Relaxed surfaces of Sn8TaNb7Mn16 (I4mm)

Miller indices refer to the conventional cell with roughly a = 9.1 Å, c = 12.8 Å. A slab's termination, or an adsorbate's site, needn't be the most stable one. Unless it was free, the lattice is the bulk crystal's, which may come from another functional.

A (101) slab (32 Mn, 14 Nb, 16 Sn and 2 Ta atoms, net moment 89.2 μB), relaxed in r2SCAN with the first 28 atoms held:
64
Lattice="9.1034 0 0 -4.4809 7.9243 0 0 0 29.8862" pbc="T T F"
Nb 8.969 0.078 12.127
Nb 2.167 4.046 12.118
Nb 4.373 0.053 12.162
Nb 6.729 4.091 12.162
Mn 6.671 1.419 12.844
Mn 2.183 1.47 13.06
Mn 4.417 5.301 13.06
Mn -0.106 5.372 13.097
Sn -0.154 2.659 13.913
Sn -2.457 6.744 13.921
Sn 2.232 6.749 13.913
Sn 4.485 2.694 14.045
Mn 4.375 0.061 14.93
Mn 2.221 4.015 14.901
Mn 6.723 4.086 14.93
Mn 8.898 0.12 14.985
Nb 2.106 1.376 15.817
Nb 6.648 1.433 15.844
Nb 4.461 5.414 15.817
Sn -0.033 5.33 15.936
Mn -0.16 2.669 16.82
Mn 4.2 2.861 16.827
Mn -2.381 6.699 16.763
Mn 2.221 6.75 16.82
Ta 2.036 4.123 17.657
Sn 8.965 0.08 17.771
Sn 4.327 0.217 17.759
Sn 6.563 4.051 17.759
Mn 7.014 1.312 7.639
Mn 2.136 1.32 7.655
Sn 4.619 2.589 8.162
Nb 0.009 2.82 8.541
Nb 2.13 6.598 8.562
Nb -2.196 6.657 8.576
Mn 8.928 0.164 9.21
Mn 2.356 3.902 9.341
Mn 4.462 0.045 9.432
Mn 6.738 3.948 9.441
Ta 6.664 1.414 10.224
Sn 4.461 5.461 10.246
Sn -0.005 5.29 10.263
Sn 2.089 1.358 10.417
Mn -0.297 2.625 11.11
Mn -2.3 6.634 11.116
Mn 2.182 6.859 11.1
Mn 4.488 2.717 11.164
Mn 2.046 1.629 18.54
Mn 4.2 5.346 18.529
Mn 6.66 1.406 18.579
Mn -0.159 5.425 18.664
Nb -0.258 2.762 19.584
Nb 4.364 2.768 19.586
Nb -2.45 6.754 19.62
Nb 2.098 6.797 19.649
Mn 2.064 4.126 20.303
Mn 4.297 0.131 20.545
Mn 6.631 4.139 20.549
Mn 8.87 0.153 20.563
Sn 4.343 5.473 21.323
Sn 2.05 1.441 21.367
Sn 6.584 1.425 21.418
Sn -0.182 5.475 21.411
Mn -0.229 2.831 22.225
Mn 4.317 2.862 22.226
